Relaxed structures from a DFT study of these cases:
- Ti on Ru's site in RuAl (Pm-3m)
- Ti on Al's site in RuAl (Pm-3m)

They can include metastable forms and reference structures, such as a clean host or a free molecule. Learned potentials proposed many of the starting structures, and made any amorphous part.

A periodic cell (Al108Ru107Ti), relaxed in r2SCAN:
216
Lattice="8.9509 8.9509 8.9509 -8.9509 8.9509 -8.9509 -8.9509 -8.9509 8.9509" pbc="T T T"
Al -7.371 7.371 -7.371
Ru -8.951 5.956 -5.956
Ru -5.956 8.951 -5.956
Ru -5.94 5.94 -5.94
Al -10.438 4.468 -4.468
Al -7.464 4.468 -4.468
Al -4.475 4.475 -4.475
Al -7.466 7.466 -4.486
Al -4.468 7.464 -4.468
Al -4.468 10.438 -4.468
Ru -11.934 2.98 -2.98
Ru -8.951 2.979 -2.979
Ru -5.968 2.98 -2.98
Ru -3.011 3.011 -3.011
Ru -8.951 5.97 -2.981
Ru -5.97 5.97 -2.983
Ru -2.98 5.968 -2.98
Ru -5.97 8.951 -2.981
Ru -2.979 8.951 -2.979
Ru -2.98 11.934 -2.98
Al -1.58 1.58 -1.58
Al -13.436 1.485 -1.485
Al -10.444 1.489 -1.489
Al -7.458 1.489 -1.489
Al -4.465 1.485 -1.485
Al -10.443 4.475 -1.492
Al -7.459 4.475 -1.492
Al -4.483 4.483 -1.487
Al -1.485 4.465 -1.485
Al -7.462 7.462 -1.493
Al -4.475 7.459 -1.492
Al -1.489 7.458 -1.489
Al -4.475 10.443 -1.492
Al -1.489 10.444 -1.489
Al -1.485 13.436 -1.485
Ru -15.047 0 0
Ru -11.934 0 0
Ru -8.951 0 0
Ru -5.967 0 0
Ru -2.854 0 0
Ti 0 0 0
Ru 0 2.854 0
Ru -11.932 2.981 0
Ru -8.951 2.986 0
Ru -5.97 2.981 0
Ru -2.995 2.995 0
Ru -8.951 5.965 0
Ru -5.972 5.972 0
Ru -2.981 5.97 0
Ru 0 5.967 0
Ru -5.965 8.951 0
Ru -2.986 8.951 0
Ru 0 8.951 0
Ru -2.981 11.932 0
Ru 0 11.934 0
Ru 0 15.047 0
Al -13.436 -1.485 1.485
Al -10.444 -1.489 1.489
Al -7.458 -1.489 1.489
Al -4.465 -1.485 1.485
Al -13.436 1.485 1.485
Al -10.444 1.489 1.489
Al -7.458 1.489 1.489
Al -4.465 1.485 1.485
Al -10.443 4.475 1.492
Al -7.459 4.475 1.492
Al -4.483 4.483 1.487
Al -1.485 4.465 1.485
Al 1.485 4.465 1.485
Al -7.462 7.462 1.493
Al -4.475 7.459 1.492
Al -1.489 7.458 1.489
Al 1.489 7.458 1.489
Al -4.475 10.443 1.492
Al -1.489 10.444 1.489
Al 1.489 10.444 1.489
Al -1.485 13.436 1.485
Al 1.485 13.436 1.485
Al -1.58 -1.58 1.58
Al -1.58 1.58 1.58
Al 1.58 1.58 1.58
Ru 0 0 2.854
Ru -11.934 -2.98 2.98
Ru -8.951 -2.979 2.979
Ru -5.968 -2.98 2.98
Ru -3.011 -3.011 3.011
Ru -11.932 0 2.981
Ru -8.951 0 2.986
Ru -5.97 0 2.981
Ru -2.995 0 2.995
Ru -11.934 2.98 2.98
Ru -8.951 2.979 2.979
Ru -5.968 2.98 2.98
Ru -3.011 3.011 3.011
Ru 0 2.995 2.995
Ru 3.011 3.011 3.011
Ru -8.951 5.97 2.981
Ru -5.97 5.97 2.983
Ru -2.98 5.968 2.98
Ru 0 5.97 2.981
Ru 2.98 5.968 2.98
Ru -5.97 8.951 2.981
Ru -2.979 8.951 2.979
Ru 0 8.951 2.986
Ru 2.979 8.951 2.979
Ru -2.98 11.934 2.98
Ru 0 11.932 2.981
Ru 2.98 11.934 2.98
Al -10.438 -4.468 4.468
Al -7.464 -4.468 4.468
Al -4.475 -4.475 4.475
Al -10.443 -1.492 4.475
Al -7.459 -1.492 4.475
Al -4.483 -1.487 4.483
Al -1.485 -1.485 4.465
Al -10.443 1.492 4.475
Al -7.459 1.492 4.475
Al -4.483 1.487 4.483
Al -1.485 1.485 4.465
Al 1.485 1.485 4.465
Al -10.438 4.468 4.468
Al -7.464 4.468 4.468
Al -4.475 4.475 4.475
Al -1.487 4.483 4.483
Al 1.487 4.483 4.483
Al 4.475 4.475 4.475
Al -7.466 7.466 4.486
Al -4.468 7.464 4.468
Al -1.492 7.459 4.475
Al 1.492 7.459 4.475
Al 4.468 7.464 4.468
Al -4.468 10.438 4.468
Al -1.492 10.443 4.475
Al 1.492 10.443 4.475
Al 4.468 10.438 4.468
Ru -5.94 -5.94 5.94
Ru -5.94 5.94 5.94
Ru 5.94 5.94 5.94
Ru -8.951 -5.956 5.956
Ru -8.951 -2.981 5.97
Ru -5.97 -2.983 5.97
Ru -2.98 -2.98 5.968
Ru -8.951 0 5.965
Ru -5.972 0 5.972
Ru -2.981 0 5.97
Ru 0 0 5.967
Ru -8.951 2.981 5.97
Ru -5.97 2.983 5.97
Ru -2.98 2.98 5.968
Ru 0 2.981 5.97
Ru 2.98 2.98 5.968
Ru -8.951 5.956 5.956
Ru -2.983 5.97 5.97
Ru 0 5.972 5.972
Ru 2.983 5.97 5.97
Ru -5.956 8.951 5.956
Ru -2.981 8.951 5.97
Ru 0 8.951 5.965
Ru 2.981 8.951 5.97
Ru 5.956 8.951 5.956
Al -7.371 -7.371 7.371
Al -7.371 7.371 7.371
Al 7.371 7.371 7.371
Al -7.466 -4.486 7.466
Al -4.468 -4.468 7.464
Al -7.462 -1.493 7.462
Al -4.475 -1.492 7.459
Al -1.489 -1.489 7.458
Al -7.462 1.493 7.462
Al -4.475 1.492 7.459
Al -1.489 1.489 7.458
Al 1.489 1.489 7.458
Al -7.466 4.486 7.466
Al -4.468 4.468 7.464
Al -1.492 4.475 7.459
Al 1.492 4.475 7.459
Al 4.468 4.468 7.464
Al -4.486 7.466 7.466
Al -1.493 7.462 7.462
Al 1.493 7.462 7.462
Al 4.486 7.466 7.466
Ru -5.956 -5.956 8.951
Ru -5.97 -2.981 8.951
Ru -2.979 -2.979 8.951
Ru -5.965 0 8.951
Ru -2.986 0 8.951
Ru 0 0 8.951
Ru -5.97 2.981 8.951
Ru -2.979 2.979 8.951
Ru 0 2.986 8.951
Ru 2.979 2.979 8.951
Ru -5.956 5.956 8.951
Ru -2.981 5.97 8.951
Ru 0 5.965 8.951
Ru 2.981 5.97 8.951
Ru 5.956 5.956 8.951
Al -4.468 -4.468 10.438
Al -4.475 -1.492 10.443
Al -1.489 -1.489 10.444
Al -4.475 1.492 10.443
Al -1.489 1.489 10.444
Al 1.489 1.489 10.444
Al -4.468 4.468 10.438
Al -1.492 4.475 10.443
Al 1.492 4.475 10.443
Al 4.468 4.468 10.438
Ru -2.98 -2.98 11.934
Ru -2.981 0 11.932
Ru 0 0 11.934
Ru -2.98 2.98 11.934
Ru 0 2.981 11.932
Ru 2.98 2.98 11.934
Al -1.485 -1.485 13.436
Al -1.485 1.485 13.436
Al 1.485 1.485 13.436
Ru 0 0 15.047

A periodic cell (Al107Ru108Ti), relaxed in r2SCAN:
216
Lattice="8.9509 8.9509 8.9509 -8.9509 8.9509 -8.9509 -8.9509 -8.9509 8.9509" pbc="T T T"
Al -7.459 7.462 -7.459
Ru -8.951 5.969 -5.967
Ru -5.967 5.969 -5.967
Ru -5.954 8.937 -5.954
Al -10.441 4.476 -4.477
Al -7.459 4.477 -4.476
Al -4.477 4.476 -4.477
Al -4.466 7.449 -4.466
Al -7.459 7.452 -4.468
Al -4.468 10.443 -4.468
Ru -8.951 2.983 -2.984
Ru -5.967 2.983 -2.984
Ru -8.951 5.965 -2.981
Ru -5.967 5.965 -2.981
Ru -2.984 5.967 -2.984
Ru -5.967 8.951 -2.986
Ru -2.981 8.95 -2.981
Ru -2.981 11.935 -2.981
Al -10.444 1.492 -1.491
Al -7.459 1.492 -1.493
Al -4.474 1.492 -1.491
Al -10.443 4.474 -1.491
Al -7.459 4.474 -1.491
Al -4.475 4.474 -1.491
Al -1.502 4.485 -1.502
Al -7.459 7.46 -1.493
Al -4.477 7.46 -1.492
Al -1.491 7.459 -1.491
Al -4.476 10.443 -1.493
Al -1.491 10.443 -1.491
Al -1.491 13.427 -1.491
Ru -11.937 0 0
Ru -8.951 0.001 0.001
Ru -5.967 0.001 0.001
Ru -2.982 0 0
Ru -11.937 2.983 0
Ru -8.951 2.983 0.001
Ru -5.967 2.983 0.001
Ru -2.982 2.983 0
Ru -0.014 2.997 -0.014
Ru -8.951 5.967 0
Ru -5.967 5.967 0
Ru -2.986 5.97 0
Ru 0 5.965 0
Ru -5.968 8.951 0
Ru -2.984 8.951 0
Ru 0.001 8.951 0.001
Ru -2.984 11.934 0
Ru 0.001 11.934 0.001
Ru 0 14.92 0
Al -10.444 -1.491 1.492
Al -7.459 -1.493 1.492
Al -4.474 -1.491 1.492
Al -13.429 1.492 1.492
Al -10.443 1.492 1.492
Al -7.459 1.492 1.492
Al -4.475 1.492 1.492
Al -1.489 1.492 1.492
Ti 1.492 1.492 1.492
Al -10.444 4.475 1.492
Al -7.459 4.476 1.492
Al -4.474 4.475 1.492
Al -1.499 4.483 1.492
Al 1.492 4.472 1.492
Al -7.459 7.458 1.492
Al -4.477 7.46 1.492
Al -1.491 7.458 1.492
Al 1.492 7.459 1.492
Al -4.475 10.443 1.492
Al -1.493 10.443 1.492
Al 1.492 10.443 1.492
Al -1.491 13.428 1.492
Al 1.492 13.427 1.492
Ru -8.951 -2.984 2.983
Ru -5.967 -2.984 2.983
Ru -11.937 0 2.983
Ru -8.951 0.001 2.983
Ru -5.967 0.001 2.983
Ru -2.982 0 2.983
Ru -0.014 -0.014 2.997
Ru -11.937 2.983 2.983
Ru -8.951 2.983 2.983
Ru -5.967 2.983 2.983
Ru -2.982 2.983 2.983
Ru -0.014 2.997 2.997
Ru 2.997 2.997 2.997
Ru -8.951 5.967 2.983
Ru -5.967 5.967 2.983
Ru -2.986 5.97 2.984
Ru 0 5.965 2.983
Ru 2.983 5.965 2.983
Ru -5.968 8.951 2.984
Ru -2.984 8.951 2.983
Ru 0.001 8.951 2.983
Ru 2.983 8.951 2.983
Ru -2.984 11.934 2.983
Ru 0.001 11.934 2.983
Ru 2.983 11.934 2.983
Al -10.441 -4.477 4.476
Al -7.459 -4.476 4.477
Al -4.477 -4.477 4.476
Al -10.443 -1.491 4.474
Al -7.459 -1.491 4.474
Al -4.475 -1.491 4.474
Al -1.502 -1.502 4.485
Al -10.444 1.492 4.475
Al -7.459 1.492 4.476
Al -4.474 1.492 4.475
Al -1.499 1.492 4.483
Al 1.492 1.492 4.472
Al -10.443 4.474 4.474
Al -7.459 4.474 4.474
Al -4.475 4.474 4.474
Al -1.502 4.485 4.485
Al 1.492 4.483 4.483
Al 4.485 4.485 4.485
Al -7.459 7.46 4.477
Al -4.477 7.46 4.476
Al -1.491 7.459 4.474
Al 1.492 7.458 4.475
Al 4.474 7.459 4.474
Al -4.476 10.443 4.477
Al -1.491 10.443 4.474
Al 1.492 10.443 4.476
Al 4.474 10.443 4.474
Ru -8.951 -5.967 5.969
Ru -5.967 -5.967 5.969
Ru -8.951 -2.981 5.965
Ru -5.967 -2.981 5.965
Ru -2.984 -2.984 5.967
Ru -8.951 0 5.967
Ru -5.967 0 5.967
Ru -2.986 0 5.97
Ru 0 0 5.965
Ru -8.951 2.983 5.967
Ru -5.967 2.983 5.967
Ru -2.986 2.984 5.97
Ru 0 2.983 5.965
Ru 2.983 2.983 5.965
Ru -8.951 5.965 5.965
Ru -5.967 5.965 5.965
Ru -2.984 5.967 5.967
Ru 0 5.97 5.97
Ru 2.984 5.97 5.97
Ru 5.967 5.967 5.967
Ru -5.967 8.951 5.969
Ru -2.981 8.95 5.965
Ru 0 8.951 5.967
Ru 2.983 8.951 5.967
Ru 5.965 8.95 5.965
Ru -2.981 11.935 5.965
Ru 5.965 11.935 5.965
Al -4.466 -4.466 7.449
Al -4.466 7.449 7.449
Al 7.449 7.449 7.449
Al -7.459 -7.459 7.462
Al -7.459 -4.468 7.452
Al -7.459 -1.493 7.46
Al -4.477 -1.492 7.46
Al -1.491 -1.491 7.459
Al -7.459 1.492 7.458
Al -4.477 1.492 7.46
Al -1.491 1.492 7.458
Al 1.492 1.492 7.459
Al -7.459 4.477 7.46
Al -4.477 4.476 7.46
Al -1.491 4.474 7.459
Al 1.492 4.475 7.458
Al 4.474 4.474 7.459
Al -7.459 7.452 7.452
Al -1.492 7.46 7.46
Al 1.492 7.46 7.46
Al 4.476 7.46 7.46
Al -4.468 10.443 7.452
Al 7.452 10.443 7.452
Ru -5.954 -5.954 8.937
Ru -5.954 8.937 8.937
Ru 8.937 8.937 8.937
Ru -5.967 -2.986 8.951
Ru -2.981 -2.981 8.95
Ru -5.968 0 8.951
Ru -2.984 0 8.951
Ru 0.001 0.001 8.951
Ru -5.968 2.984 8.951
Ru -2.984 2.983 8.951
Ru 0.001 2.983 8.951
Ru 2.983 2.983 8.951
Ru -5.967 5.969 8.951
Ru -2.981 5.965 8.95
Ru 0 5.967 8.951
Ru 2.983 5.967 8.951
Ru 5.965 5.965 8.95
Al -4.468 -4.468 10.443
Al -4.476 -1.493 10.443
Al -1.491 -1.491 10.443
Al -4.475 1.492 10.443
Al -1.493 1.492 10.443
Al 1.492 1.492 10.443
Al -4.476 4.477 10.443
Al -1.491 4.474 10.443
Al 1.492 4.476 10.443
Al 4.474 4.474 10.443
Al -4.468 7.452 10.443
Al 7.452 7.452 10.443
Ru -2.981 -2.981 11.935
Ru -2.984 0 11.934
Ru 0.001 0.001 11.934
Ru -2.984 2.983 11.934
Ru 0.001 2.983 11.934
Ru 2.983 2.983 11.934
Ru -2.981 5.965 11.935
Ru 5.965 5.965 11.935
Al -1.491 -1.491 13.427
Al -1.491 1.492 13.428
Al 1.492 1.492 13.427
Ru 0 0 14.92
